Relaxed structures from a DFT study of the etch step CH2F2(g) → CH2F (on 1 O and 1 Ti) + F (on 1 Ti) (CH2F2 breaking its C-F bond) on bare anatase TiO2(101)

They can include metastable forms, forms that only their symmetry keeps from distorting, and reference structures, such as a clean host or a free molecule. Many lattices were held, and may come from another functional. Learned potentials proposed many of the starting structures, and made any amorphous part.

A slab (1 C, 2 F, 2 H, 96 O and 48 Ti atoms), relaxed in r2SCAN+rVV10 with the first 36 atoms held:
149
Lattice="11.3252 0 0 0 10.2475 0 0 0 30" pbc="T T F"
O 3.773 1.525 6
O 7.548 1.525 6
O 11.323 1.525 6
O 1.885 6.649 6
O 5.661 6.649 6
O 9.436 6.649 6
O 1.886 3.627 6.66
O 5.661 3.627 6.66
O 9.436 3.627 6.66
O 3.773 8.751 6.66
O 7.548 8.751 6.66
O 11.323 8.751 6.66
Ti 3.774 3.12 6.878
Ti 7.549 3.12 6.878
Ti 11.324 3.12 6.878
Ti 1.886 8.243 6.878
Ti 5.661 8.243 6.878
Ti 9.436 8.243 6.878
Ti 3.773 0.345 7.408
Ti 7.548 0.345 7.408
Ti 11.323 0.345 7.408
O 3.773 5.083 7.402
O 7.548 5.083 7.402
O 11.323 5.083 7.402
Ti 1.885 5.469 7.408
Ti 5.66 5.469 7.408
Ti 9.435 5.469 7.408
O 1.886 10.207 7.402
O 5.661 10.207 7.402
O 9.436 10.207 7.402
O 3.773 2.171 8.378
O 7.549 2.171 8.378
O 11.324 2.171 8.378
O 1.886 7.295 8.378
O 5.661 7.295 8.378
O 9.436 7.295 8.378
O 7.549 10.165 9.45
O 1.886 5.038 9.456
O 5.66 5.039 9.451
O 9.437 5.039 9.451
O 3.773 10.165 9.451
O 11.323 10.165 9.452
Ti -0.001 1.67 10.321
Ti 3.773 1.671 10.321
Ti 7.549 1.671 10.321
Ti 1.886 6.786 10.321
Ti 5.661 6.793 10.322
Ti 9.437 6.793 10.322
O 1.886 2.069 10.372
O 5.661 2.071 10.37
O 9.436 2.071 10.37
O 0 7.192 10.372
O 3.773 7.192 10.371
O 7.549 7.193 10.37
O -0.001 3.565 10.946
O 3.773 3.564 10.947
O 7.549 3.565 10.946
O 1.886 8.688 10.94
O 5.661 8.689 10.94
O 9.437 8.688 10.941
Ti 1.886 3.947 11.005
Ti 5.661 3.952 10.991
Ti 9.437 3.952 10.991
Ti 0 9.073 10.991
Ti 3.772 9.072 10.988
Ti 7.549 9.074 10.988
O 0.001 0.612 11.846
O 3.772 0.611 11.845
O 7.549 0.61 11.842
O 1.886 5.729 11.848
O 5.662 5.734 11.843
O 9.436 5.733 11.843
O 1.885 3.52 12.977
O 5.658 3.53 12.961
O 9.442 3.529 12.962
O -0.001 8.655 12.957
O 3.773 8.654 12.955
O 7.548 8.654 12.956
Ti 0.001 0.195 13.808
Ti 3.773 0.195 13.806
Ti 7.549 0.192 13.808
Ti 1.885 5.3 13.815
Ti 5.662 5.314 13.814
Ti 9.436 5.313 13.815
O 1.887 0.578 13.867
O 5.661 0.578 13.859
O 9.438 0.58 13.859
O 0 5.697 13.86
O 3.772 5.697 13.858
O 7.549 5.698 13.858
O 7.549 2.073 14.427
O 1.886 7.192 14.43
O 5.661 7.194 14.429
O 9.436 7.194 14.428
O 0 2.067 14.457
O 3.774 2.068 14.45
Ti 1.887 2.465 14.527
Ti 5.662 2.473 14.485
Ti 9.436 2.471 14.486
Ti 0.001 7.591 14.476
Ti 3.77 7.59 14.473
Ti 7.549 7.596 14.479
O 0.003 9.347 15.346
O 3.77 9.346 15.344
O 7.551 9.349 15.345
O 1.887 4.226 15.363
O 5.661 4.229 15.353
O 9.437 4.23 15.352
O 5.676 1.982 16.43
O 9.415 1.985 16.43
O 3.774 7.099 16.419
O 7.55 7.099 16.428
O 11.321 7.101 16.422
O 1.895 1.969 16.478
Ti 1.887 3.803 17.403
Ti 5.662 3.809 17.397
Ti 9.438 3.81 17.398
O 3.775 4.203 17.394
O 7.549 4.201 17.393
O 11.324 4.204 17.392
Ti 0.001 8.948 17.368
Ti 3.776 8.944 17.363
Ti 7.55 8.927 17.388
O 1.889 9.33 17.398
O 5.665 9.321 17.37
O 9.433 9.319 17.377
Ti 5.67 1.031 17.927
Ti 9.429 1.032 17.926
Ti -0.001 6.162 17.923
Ti 3.773 6.16 17.92
Ti 7.549 6.155 17.929
Ti 1.888 1.033 18.022
O 3.793 0.524 18.144
O 11.307 0.536 18.115
O 7.548 0.517 18.163
O 1.887 5.663 18.154
O 5.661 5.654 18.153
O 9.438 5.655 18.154
O 5.661 2.631 18.803
O 9.438 2.633 18.803
O 1.885 2.666 18.832
O 0.009 7.768 18.794
O 3.775 7.767 18.791
O 7.547 7.756 18.802
F 1.839 0.248 20.193
H 1.632 8.489 20.294
C 2.137 9.281 20.848
H 3.223 9.201 20.885
F 1.629 9.396 22.087

A slab (1 C, 2 F, 2 H, 96 O and 48 Ti atoms), relaxed in r2SCAN+rVV10 with the first 36 atoms held:
149
Lattice="11.3252 0 0 0 10.2475 0 0 0 30" pbc="T T F"
O 3.773 1.525 6
O 7.548 1.525 6
O 11.323 1.525 6
O 1.885 6.649 6
O 5.661 6.649 6
O 9.436 6.649 6
O 1.886 3.627 6.66
O 5.661 3.627 6.66
O 9.436 3.627 6.66
O 3.773 8.751 6.66
O 7.548 8.751 6.66
O 11.323 8.751 6.66
Ti 3.774 3.12 6.878
Ti 7.549 3.12 6.878
Ti 11.324 3.12 6.878
Ti 1.886 8.243 6.878
Ti 5.661 8.243 6.878
Ti 9.436 8.243 6.878
Ti 3.773 0.345 7.408
Ti 7.548 0.345 7.408
Ti 11.323 0.345 7.408
O 3.773 5.083 7.402
O 7.548 5.083 7.402
O 11.323 5.083 7.402
Ti 1.885 5.469 7.408
Ti 5.66 5.469 7.408
Ti 9.435 5.469 7.408
O 1.886 10.207 7.402
O 5.661 10.207 7.402
O 9.436 10.207 7.402
O 3.773 2.171 8.378
O 7.549 2.171 8.378
O 11.324 2.171 8.378
O 1.886 7.295 8.378
O 5.661 7.295 8.378
O 9.436 7.295 8.378
O 7.548 10.166 9.448
O 1.885 5.036 9.467
O 5.66 5.039 9.452
O 9.438 5.039 9.452
O 3.774 10.166 9.453
O 11.323 10.168 9.45
Ti -0.001 1.673 10.32
Ti 3.771 1.68 10.305
Ti 7.55 1.674 10.319
Ti 1.882 6.761 10.314
Ti 5.663 6.796 10.321
Ti 9.439 6.795 10.322
O 1.888 2.07 10.378
O 5.659 2.071 10.372
O 9.436 2.072 10.371
O 0 7.191 10.371
O 3.772 7.192 10.369
O 7.548 7.194 10.367
O 3.774 3.564 10.948
O 7.548 3.566 10.947
O 1.887 8.692 10.935
O 5.659 8.687 10.942
O 9.437 8.689 10.939
O 11.324 3.565 10.952
Ti 5.66 3.953 10.993
Ti 9.438 3.953 10.995
Ti 0.007 9.071 10.987
Ti 3.763 9.057 10.984
Ti 7.549 9.073 10.984
Ti 1.885 3.936 11.06
O 0.005 0.615 11.843
O 3.765 0.614 11.843
O 7.548 0.612 11.839
O 5.658 5.738 11.845
O 9.433 5.736 11.843
O 1.89 5.74 11.857
O 1.888 3.531 13
O 5.654 3.538 12.962
O 9.443 3.537 12.964
O 0.008 8.663 12.95
O 3.769 8.658 12.967
O 7.544 8.66 12.953
Ti 3.766 0.236 13.747
Ti 7.551 0.203 13.801
Ti 11.324 0.207 13.802
Ti 1.876 5.268 13.814
Ti 5.671 5.325 13.813
Ti 9.44 5.323 13.815
O 1.889 0.585 13.892
O 5.657 0.591 13.855
O 9.437 0.589 13.856
O 0.001 5.706 13.856
O 3.771 5.709 13.872
O 7.549 5.706 13.857
O 7.55 2.084 14.413
O 5.662 7.199 14.44
O 9.436 7.204 14.416
O 3.776 2.074 14.468
O 11.321 2.074 14.461
Ti 5.664 2.481 14.484
Ti 9.438 2.482 14.492
O 1.888 7.203 14.454
Ti 0.01 7.6 14.47
Ti 3.76 7.567 14.474
Ti 7.553 7.607 14.476
Ti 1.882 2.435 14.671
O 3.78 9.378 15.34
O 7.544 9.362 15.338
O 11.314 9.36 15.334
O 5.66 4.242 15.351
O 9.439 4.243 15.354
O 1.876 4.256 15.382
O 5.726 2.008 16.428
O 9.403 2.003 16.437
O 7.56 7.117 16.429
O 11.292 7.126 16.412
O 1.871 2.022 16.526
O 3.798 7.145 16.476
Ti 3.725 9.112 17.204
O 1.882 9.385 17.341
Ti 1.847 3.77 17.392
Ti 5.693 3.829 17.388
Ti 9.441 3.826 17.402
O 3.772 4.245 17.376
O 7.551 4.221 17.392
O 11.314 4.215 17.412
Ti 7.533 8.945 17.38
Ti 11.309 8.981 17.355
O 9.425 9.344 17.365
O 5.668 9.354 17.358
Ti 5.695 1.057 17.924
Ti 9.423 1.052 17.938
Ti 3.759 6.077 17.898
Ti 7.556 6.18 17.932
Ti 11.324 6.197 17.915
O 3.81 0.583 18.055
O 11.281 0.557 18.142
O 1.878 5.71 18.1
O 5.663 5.674 18.144
O 7.551 0.528 18.19
O 9.434 5.678 18.155
Ti 1.858 1 18.347
O 5.658 2.664 18.797
O 9.425 2.658 18.809
O 0.023 7.801 18.777
O 7.526 7.779 18.803
O 3.76 7.881 18.829
O 1.879 2.734 18.888
F 1.971 0.202 19.946
C 3.411 7.652 20.125
F 3.578 6.226 20.252
H 2.359 7.864 20.331
H 4.102 8.104 20.84

A slab (1 C, 2 F, 2 H, 96 O and 48 Ti atoms), relaxed in r2SCAN+rVV10 with the first 36 atoms held:
149
Lattice="11.3252 0 0 0 10.2475 0 0 0 30" pbc="T T F"
O 3.773 1.525 6
O 7.548 1.525 6
O 11.323 1.525 6
O 1.885 6.649 6
O 5.661 6.649 6
O 9.436 6.649 6
O 1.886 3.627 6.66
O 5.661 3.627 6.66
O 9.436 3.627 6.66
O 3.773 8.751 6.66
O 7.548 8.751 6.66
O 11.323 8.751 6.66
Ti 3.774 3.12 6.878
Ti 7.549 3.12 6.878
Ti 11.324 3.12 6.878
Ti 1.886 8.243 6.878
Ti 5.661 8.243 6.878
Ti 9.436 8.243 6.878
Ti 3.773 0.345 7.408
Ti 7.548 0.345 7.408
Ti 11.323 0.345 7.408
O 3.773 5.083 7.402
O 7.548 5.083 7.402
O 11.323 5.083 7.402
Ti 1.885 5.469 7.408
Ti 5.66 5.469 7.408
Ti 9.435 5.469 7.408
O 1.886 10.207 7.402
O 5.661 10.207 7.402
O 9.436 10.207 7.402
O 3.773 2.171 8.378
O 7.549 2.171 8.378
O 11.324 2.171 8.378
O 1.886 7.295 8.378
O 5.661 7.295 8.378
O 9.436 7.295 8.378
O 1.885 5.038 9.456
O 5.659 5.04 9.452
O 9.436 5.04 9.451
O 3.773 10.165 9.451
O 7.548 10.165 9.45
O 11.323 10.165 9.451
Ti 3.772 1.671 10.321
Ti 7.547 1.671 10.321
Ti 11.323 1.671 10.321
Ti 1.885 6.788 10.321
Ti 5.66 6.794 10.322
Ti 9.435 6.794 10.322
O 1.885 2.071 10.371
O 5.66 2.072 10.37
O 9.435 2.071 10.37
O 3.772 7.193 10.372
O 7.548 7.194 10.37
O 11.323 7.193 10.372
O 3.772 3.565 10.948
O 7.547 3.565 10.947
O 11.323 3.565 10.947
O 1.885 8.689 10.941
O 5.66 8.689 10.941
O 9.435 8.689 10.941
Ti 1.885 3.948 11.003
Ti 5.66 3.952 10.992
Ti 9.435 3.952 10.991
Ti -0.001 9.074 10.989
Ti 3.771 9.074 10.989
Ti 7.548 9.075 10.988
O 3.77 0.611 11.845
O 7.546 0.61 11.842
O 11.323 0.612 11.845
O 1.884 5.73 11.847
O 5.66 5.733 11.844
O 9.434 5.734 11.843
O 1.883 3.521 12.977
O 5.654 3.53 12.963
O 9.439 3.53 12.962
O 3.77 8.656 12.957
O 7.548 8.655 12.957
O 11.322 8.656 12.958
Ti 3.769 0.195 13.809
Ti 7.545 0.192 13.811
Ti 11.323 0.195 13.81
Ti 1.883 5.301 13.815
Ti 5.66 5.313 13.814
Ti 9.433 5.314 13.814
O 1.883 0.58 13.866
O 5.657 0.579 13.86
O 9.434 0.58 13.859
O 3.77 5.697 13.86
O 7.546 5.699 13.86
O 11.322 5.698 13.859
O 7.545 2.073 14.428
O 1.883 7.192 14.432
O 5.659 7.195 14.429
O 9.434 7.195 14.431
O 3.77 2.067 14.453
O 11.321 2.067 14.456
Ti 1.883 2.466 14.525
Ti 5.659 2.472 14.488
Ti 9.432 2.473 14.485
Ti -0.001 7.591 14.476
Ti 3.768 7.59 14.474
Ti 7.546 7.596 14.48
O 0 9.348 15.347
O 3.764 9.348 15.347
O 7.546 9.35 15.347
O 1.882 4.227 15.363
O 5.659 4.229 15.353
O 9.435 4.231 15.352
O 5.673 1.981 16.434
O 9.408 1.986 16.429
O 3.773 7.1 16.419
O 7.545 7.1 16.429
O 11.318 7.103 16.424
O 1.888 1.972 16.477
Ti 1.883 3.805 17.404
Ti 5.658 3.809 17.397
Ti 9.435 3.812 17.397
O 3.772 4.201 17.394
O 7.547 4.202 17.395
O 11.321 4.206 17.394
Ti 3.772 8.944 17.368
Ti 7.543 8.928 17.392
Ti 11.319 8.948 17.37
O 1.882 9.329 17.406
O 5.66 9.322 17.373
O 9.427 9.319 17.379
Ti 5.662 1.032 17.933
Ti 9.422 1.033 17.923
Ti 3.772 6.159 17.919
Ti 7.546 6.155 17.93
Ti 11.321 6.163 17.925
Ti 1.883 1.035 18.017
O 3.785 0.53 18.137
O 11.299 0.538 18.112
O 7.543 0.518 18.166
O 1.884 5.663 18.156
O 5.658 5.654 18.153
O 9.435 5.656 18.156
O 5.659 2.635 18.806
O 9.436 2.633 18.802
O 1.879 2.667 18.831
O 0.004 7.77 18.798
O 3.769 7.763 18.79
O 7.544 7.757 18.804
H 1.996 8.497 20.074
F 1.787 0.259 20.195
C 1.998 9.272 20.839
F 3.202 9.348 21.431
H 1.213 9.188 21.592

A slab (1 C, 2 F, 2 H, 96 O and 48 Ti atoms), relaxed in r2SCAN+rVV10 with the first 36 atoms held:
149
Lattice="11.3252 0 0 0 10.2475 0 0 0 30" pbc="T T F"
O 3.773 1.525 6
O 7.548 1.525 6
O 11.323 1.525 6
O 1.885 6.649 6
O 5.661 6.649 6
O 9.436 6.649 6
O 1.886 3.627 6.66
O 5.661 3.627 6.66
O 9.436 3.627 6.66
O 3.773 8.751 6.66
O 7.548 8.751 6.66
O 11.323 8.751 6.66
Ti 3.774 3.12 6.878
Ti 7.549 3.12 6.878
Ti 11.324 3.12 6.878
Ti 1.886 8.243 6.878
Ti 5.661 8.243 6.878
Ti 9.436 8.243 6.878
Ti 3.773 0.345 7.408
Ti 7.548 0.345 7.408
Ti 11.323 0.345 7.408
O 3.773 5.083 7.402
O 7.548 5.083 7.402
O 11.323 5.083 7.402
Ti 1.885 5.469 7.408
Ti 5.66 5.469 7.408
Ti 9.435 5.469 7.408
O 1.886 10.207 7.402
O 5.661 10.207 7.402
O 9.436 10.207 7.402
O 3.773 2.171 8.378
O 7.549 2.171 8.378
O 11.324 2.171 8.378
O 1.886 7.295 8.378
O 5.661 7.295 8.378
O 9.436 7.295 8.378
O 7.548 10.164 9.45
O 1.886 5.038 9.454
O 5.661 5.039 9.451
O 9.437 5.039 9.451
O 3.774 10.164 9.451
O 11.324 10.165 9.451
Ti -0.001 1.669 10.322
Ti 3.773 1.67 10.322
Ti 7.549 1.67 10.322
Ti 1.887 6.788 10.322
Ti 5.661 6.793 10.322
Ti 9.437 6.793 10.323
O 1.886 2.069 10.371
O 5.661 2.07 10.371
O 9.436 2.07 10.371
O -0.001 7.192 10.372
O 3.773 7.191 10.372
O 7.549 7.192 10.37
O -0.001 3.564 10.945
O 3.773 3.564 10.945
O 7.549 3.564 10.945
O 1.886 8.688 10.94
O 5.661 8.688 10.941
O 9.437 8.688 10.941
Ti 1.886 3.948 10.999
Ti 5.661 3.951 10.991
Ti 9.437 3.951 10.99
Ti 0 9.073 10.989
Ti 3.772 9.074 10.989
Ti 7.549 9.073 10.987
O 0.001 0.609 11.845
O 3.772 0.608 11.844
O 7.549 0.607 11.843
O 1.886 5.729 11.847
O 5.662 5.732 11.844
O 9.436 5.732 11.844
O 1.886 3.52 12.972
O 5.658 3.527 12.961
O 9.441 3.527 12.96
O 3.773 8.65 12.957
O 7.549 8.649 12.956
O 0 8.651 12.957
Ti 0 0.187 13.812
Ti 3.773 0.186 13.813
Ti 7.548 0.187 13.81
Ti 1.887 5.3 13.815
Ti 5.663 5.309 13.815
Ti 9.437 5.31 13.816
O 1.887 0.572 13.866
O 5.661 0.573 13.859
O 9.438 0.574 13.858
O 0 5.694 13.861
O 3.773 5.693 13.861
O 7.549 5.694 13.86
O 3.775 2.063 14.447
O 7.549 2.068 14.425
O 1.886 7.189 14.432
O 5.661 7.189 14.433
O 9.437 7.19 14.433
O 0 2.063 14.451
Ti 1.886 2.461 14.512
Ti 5.66 2.468 14.483
Ti 9.435 2.467 14.48
Ti 0.001 7.589 14.478
Ti 3.771 7.587 14.477
Ti 7.548 7.592 14.479
O 3.776 9.341 15.347
O 7.549 9.343 15.347
O 11.323 9.343 15.347
O 1.886 4.221 15.36
O 5.662 4.222 15.354
O 9.437 4.223 15.353
O 5.68 1.973 16.428
O 9.412 1.976 16.424
O 0.001 7.095 16.426
O 3.771 7.092 16.426
O 7.549 7.089 16.429
O 1.894 1.965 16.462
Ti 1.886 3.795 17.397
Ti 5.66 3.798 17.397
Ti 9.441 3.799 17.397
O 3.774 4.187 17.397
O 7.551 4.185 17.402
O 11.323 4.191 17.392
Ti 0.001 8.93 17.384
Ti 3.774 8.926 17.384
Ti 7.547 8.913 17.392
O 1.887 9.323 17.383
O 5.665 9.307 17.381
O 9.432 9.308 17.377
Ti 5.669 1.02 17.923
Ti 9.426 1.016 17.912
Ti 3.771 6.15 17.927
Ti 7.549 6.142 17.928
Ti 0.001 6.153 17.927
Ti 1.896 1.012 17.986
O 3.79 0.523 18.128
O 11.306 0.527 18.126
O 7.548 0.508 18.16
O 1.885 5.646 18.153
O 5.661 5.641 18.152
O 9.438 5.64 18.155
O 1.874 2.648 18.825
O 5.659 2.618 18.804
O 9.455 2.612 18.804
O 7.549 7.742 18.804
O 3.774 7.751 18.797
O 11.323 7.755 18.797
F 1.839 0.232 20.153
H 0.289 1.458 20.579
C 1.117 0.978 21.102
H 1.825 1.669 21.561
F 0.659 0.098 22.008
